Relaxed crystal structures

CuSiAsTe (R3m), relaxed in r2SCAN+rVV10:
{"group": "R3m", "cell": {"a": 4.019, "c": 19.843}, "sites": [["Cu", "3a", 0, 0, 0], ["Si", "3a", 0, 0, 0.4969], ["As", "3a", 0, 0, 0.1175], ["Te", "3a", 0, 0, 0.6228]]}

CuSnAsTe (R3m), relaxed in r2SCAN+rVV10:
{"group": "R3m", "cell": {"a": 4.236, "c": 20.666}, "sites": [["Cu", "3a", 0, 0, 0], ["Sn", "3a", 0, 0, 0.5016], ["As", "3a", 0, 0, 0.1145], ["Te", "3a", 0, 0, 0.636]]}

CuSiSbTe (R3m), relaxed in r2SCAN+rVV10:
{"group": "R3m", "cell": {"a": 4.18, "c": 20.501}, "sites": [["Cu", "3a", 0, 0, 0], ["Si", "3a", 0, 0, 0.5105], ["Sb", "3a", 0, 0, 0.1236], ["Te", "3a", 0, 0, 0.6329]]}

CuSnPTe (R3m), relaxed in r2SCAN+rVV10:
{"group": "R3m", "cell": {"a": 4.153, "c": 20.404}, "sites": [["Cu", "3a", 0, 0, 0], ["Sn", "3a", 0, 0, 0.4923], ["P", "3a", 0, 0, 0.1086], ["Te", "3a", 0, 0, 0.6281]]}
